Relaxed structures: P213 PtAl(100) on P2/c InNbO4(11-1)

4 cells of PtAl(100) on 2 of InNbO4(11-1), with [011] along [101]; the film is strained by +2.4% and −2.0% in the plane and +0.1% along its normal. The learned potential PET-MAD placed the film on the substrate, for up to three pairs of terminations. DFT then relaxed up to 6 Å on each side of the interface, with the rest of the substrate held and the rest of the film rigid, and the same atoms of each slab alone.

The interface (40 Al, 24 In, 24 Nb, 96 O and 40 Pt atoms), relaxed in r2SCAN+rVV10:
224
Lattice="7.0076 0 0 -0.4238 13.5831 0 0 0 43.2" pbc="T T F"
O 1.975 0.881 6.883
O 5.267 7.673 6.883
O 4.653 0.945 6.999
O 0.938 7.737 6.999
O 0.054 2.971 7.116
O 3.346 9.763 7.116
In 5.079 2.922 7.711
O 3.008 3.462 7.689
O 5.282 5.137 7.705
In 1.363 9.713 7.711
O 6.3 10.253 7.689
O 1.566 11.928 7.705
Nb 6.755 6.6 7.839
Nb 3.039 13.391 7.839
Nb 1.466 2.264 7.999
Nb 4.758 9.056 7.999
In 3.286 5.564 8.249
In 6.577 12.356 8.249
O 1.164 5.489 8.578
O 4.456 12.281 8.578
O 0.148 0.765 8.905
O 3.44 7.556 8.905
O 2.968 0.903 9.233
O 6.26 7.694 9.233
O 5.294 2.723 9.822
O 1.578 9.514 9.822
O 1.073 2.823 9.946
O 4.365 9.614 9.946
O 3.444 4.837 10.273
O -0.272 11.629 10.273
Nb 6.754 1.394 10.733
In 1.346 4.743 10.745
Nb 3.039 8.186 10.733
In 4.638 11.535 10.745
O 6.276 5.279 10.884
O 2.56 12.071 10.884
O 5.327 0.169 11.026
O 1.611 6.96 11.026
Nb 4.884 4.047 11.214
Nb 1.168 10.839 11.214
In 3.247 0.681 11.275
In 6.54 7.473 11.275
O 1.132 0.583 11.723
O 4.424 7.375 11.723
O 3.445 2.637 11.972
O -0.271 9.429 11.972
O 6.268 2.737 12.134
O 2.553 9.528 12.134
O 1.587 4.571 12.872
O 4.879 11.362 12.872
O 4.411 4.67 13.034
O 0.695 11.462 13.034
O 6.732 6.735 13.291
O 3.017 13.527 13.291
Nb 2.999 3.241 13.802
In 4.645 6.62 13.812
Nb 6.291 10.033 13.802
In 0.929 13.412 13.812
O 6.273 0.347 13.945
O 2.557 7.138 13.945
O 1.583 2.036 14.093
O 4.874 8.828 14.093
In 6.503 2.554 14.225
Nb 1.141 5.933 14.236
In 2.787 9.346 14.225
Nb 4.433 12.725 14.236
O 4.415 2.439 14.747
O 0.699 9.231 14.747
O 6.737 4.504 15.004
O 3.021 11.296 15.004
O 2.553 4.604 15.166
O 5.845 11.395 15.166
O 4.879 6.438 15.904
O 1.163 13.229 15.904
O 0.695 6.537 16.066
O 3.987 13.329 16.066
O 6.732 1.811 16.323
O 3.017 8.602 16.323
In 4.645 1.696 16.845
Nb 6.291 5.108 16.834
In 0.929 8.487 16.845
Nb 2.575 11.899 16.834
O 2.557 2.213 16.977
O 5.849 9.005 16.977
O 4.875 3.903 17.125
O 1.159 10.694 17.125
Nb 1.141 1.008 17.268
In 2.787 4.421 17.257
Nb 4.433 7.8 17.268
In 6.079 11.212 17.257
O 0.699 4.306 17.779
O 3.991 11.097 17.779
O 3.021 6.371 18.036
O 6.313 13.162 18.036
O 5.845 6.47 18.198
O 2.129 13.262 18.198
O 1.175 8.308 18.918
O 4.904 1.548 18.965
O 0.698 1.594 19.109
O 3.994 8.398 19.082
O 6.305 10.493 19.334
O 3.03 3.68 19.385
In 0.915 3.572 19.763
In 4.218 10.35 19.805
Nb 6.292 0.163 19.905
Nb 2.58 6.941 19.874
O 5.852 4.072 20.047
O 2.15 10.888 19.953
O 4.431 12.556 20.181
O 1.121 5.766 20.262
In 6.018 6.247 20.324
Nb 0.73 9.69 20.25
In 2.32 13.044 20.306
Nb 4.435 2.872 20.361
O 3.971 6.195 20.795
O 0.248 12.95 20.875
O 6.342 8.22 20.991
O 2.998 1.416 21.066
O 2.182 8.374 21.181
O 5.791 1.49 21.303
O 1.177 3.398 21.816
O 4.48 10.125 21.885
O 0.329 10.272 22.071
O 4.059 3.398 22.244
O 2.604 12.22 22.4
O 6.307 5.615 22.514
Nb 2.454 2.019 22.843
Nb 6.075 8.724 22.846
Nb 0.843 4.72 23.114
O 0.998 0.899 23.174
O 2.325 5.928 23.168
In 2.532 8.124 23.2
Nb 4.036 11.362 23.207
In 0.508 12.17 23.186
O 5.365 12.707 23.176
O 4.596 7.622 23.332
In 5.888 1.328 23.427
In 4.424 5.148 23.593
O 0.485 7.993 23.695
O 3.606 0.965 23.941
O 6.401 3.457 23.97
O 2.165 3.453 24.104
O 5.673 10.208 24.109
O 2.962 9.982 24.235
Al 3.134 0.289 25.596
Al 6.476 3.541 25.747
Pt 1.423 11.65 25.699
Al 6.174 10.411 25.79
Pt 1.726 4.65 25.987
Pt 4.983 7.921 26.029
Pt 5.502 1.259 26.149
Al 2.681 6.989 26.11
Al 3.174 9.774 26.058
Pt 4.609 5.142 26.438
Al -0.097 6.293 26.64
Al -0.309 13.064 26.59
Al 3.52 2.858 26.744
Pt 4.27 12.051 26.658
Pt 1.209 1.831 26.808
Pt 0.879 8.722 26.764
Pt 5.392 9.748 28.169
Al 0.871 10.769 28.203
Al 4.569 0.535 28.337
Pt 5.654 3.006 28.303
Al 1.005 3.957 28.284
Al 4.407 7.342 28.303
Pt 1.815 13.114 28.284
Pt 2.006 6.316 28.379
Al 0.432 1.232 29.144
Al 3.842 4.663 29.109
Pt 6.192 5.695 29.133
Al 0.215 8.076 29.13
Al 3.622 11.402 29.081
Pt 6.016 12.463 29.093
Pt 2.834 2.297 29.201
Pt 2.652 9.07 29.174
Al 6.068 10.371 30.635
Al 2.887 0.159 30.687
Pt 5.29 1.209 30.699
Al 6.303 3.587 30.703
Pt 1.678 4.606 30.704
Al 2.693 6.99 30.717
Pt 5.088 8.018 30.693
Pt 1.448 11.39 30.68
Pt 1.087 1.878 31.573
Al 3.478 2.905 31.568
Pt 4.485 5.274 31.573
Al -0.131 6.301 31.568
Pt 0.875 8.67 31.573
Al 3.267 9.697 31.568
Pt 4.273 12.066 31.573
Al -0.343 13.093 31.568
Al 4.639 0.571 33.115
Pt 5.648 2.935 33.09
Al 1.03 3.967 33.115
Pt 2.038 6.331 33.09
Al 4.428 7.363 33.115
Pt 5.436 9.726 33.09
Al 0.818 10.759 33.115
Pt 1.826 13.122 33.09
Pt 2.829 2.249 33.929
Pt 6.227 5.645 33.929
Pt 2.617 9.041 33.929
Pt 6.015 12.437 33.929
Al 0.407 1.223 33.99
Al 3.805 4.618 33.99
Al 0.195 8.014 33.99
Al 3.593 11.41 33.99
Pt 5.247 1.182 35.533
Pt 1.637 4.578 35.533
Pt 5.035 7.974 35.533
Pt 1.425 11.37 35.533
Al 2.868 0.14 35.652
Al 6.266 3.536 35.652
Al 2.656 6.932 35.652
Al 6.054 10.327 35.652
Pt 1.109 1.831 36.303
Al 3.491 2.917 36.339
Pt 4.507 5.227 36.303
Al -0.119 6.313 36.339
Pt 0.897 8.623 36.303
Al 3.279 9.709 36.339
Pt 4.295 12.018 36.303
Al -0.331 13.105 36.339

The strained slab of P213 PtAl(100) alone (40 Al and 40 Pt atoms), relaxed in r2SCAN+rVV10:
80
Lattice="7.0076 0 0 -0.4238 13.5831 0 0 0 24" pbc="T T F"
Al 2.971 0.192 6.8
Pt 5.265 1.243 6.837
Al 6.369 3.588 6.8
Pt 1.655 4.639 6.837
Al 2.76 6.984 6.8
Pt 5.053 8.034 6.837
Al 6.157 10.38 6.8
Pt 1.443 11.43 6.837
Al 3.458 2.914 7.471
Al -0.151 6.31 7.471
Al 3.247 9.705 7.471
Al -0.363 13.101 7.471
Pt 1.118 1.841 7.6
Pt 4.516 5.237 7.599
Pt 0.906 8.632 7.6
Pt 4.304 12.028 7.6
Al 4.651 0.56 9.154
Pt 5.65 2.95 9.184
Al 1.042 3.956 9.154
Pt 2.041 6.346 9.184
Al 4.44 7.352 9.154
Pt 5.439 9.742 9.184
Al 0.83 10.748 9.154
Pt 1.829 13.138 9.184
Al 0.459 1.247 10.014
Pt 2.859 2.293 10.009
Al 3.856 4.643 10.014
Pt 6.257 5.689 10.009
Al 0.247 8.039 10.014
Pt 2.647 9.085 10.009
Al 3.645 11.434 10.014
Pt 6.045 12.481 10.009
Al 2.926 0.184 11.575
Pt 5.31 1.208 11.568
Al 6.324 3.579 11.575
Pt 1.7 4.604 11.568
Al 2.714 6.975 11.575
Pt 5.098 8 11.568
Al 6.112 10.371 11.575
Pt 1.489 11.395 11.568
Al 3.515 2.903 12.445
Al -0.094 6.299 12.445
Al 3.303 9.695 12.445
Al -0.306 13.091 12.445
Pt 1.124 1.876 12.45
Pt 4.522 5.272 12.45
Pt 0.912 8.668 12.45
Pt 4.31 12.063 12.45
Al 4.676 0.569 13.992
Pt 5.685 2.933 13.967
Al 1.067 3.965 13.992
Pt 2.075 6.328 13.967
Al 4.464 7.361 13.992
Pt 5.473 9.724 13.967
Al 0.855 10.756 13.992
Pt 1.863 13.12 13.967
Pt 2.866 2.247 14.806
Pt 6.264 5.643 14.806
Pt 2.654 9.039 14.806
Pt 6.052 12.435 14.806
Al 0.444 1.22 14.867
Al 3.842 4.616 14.867
Al 0.232 8.012 14.867
Al 3.63 11.408 14.867
Pt 5.284 1.18 16.41
Pt 1.674 4.576 16.41
Pt 5.072 7.972 16.41
Pt 1.462 11.367 16.41
Al 2.905 0.138 16.529
Al 6.303 3.534 16.529
Al 2.693 6.93 16.529
Al 6.091 10.325 16.529
Pt 1.146 1.829 17.18
Al 3.528 2.915 17.216
Pt 4.544 5.225 17.18
Al -0.082 6.311 17.216
Pt 0.934 8.62 17.18
Al 3.316 9.707 17.216
Pt 4.332 12.016 17.18
Al -0.294 13.102 17.216
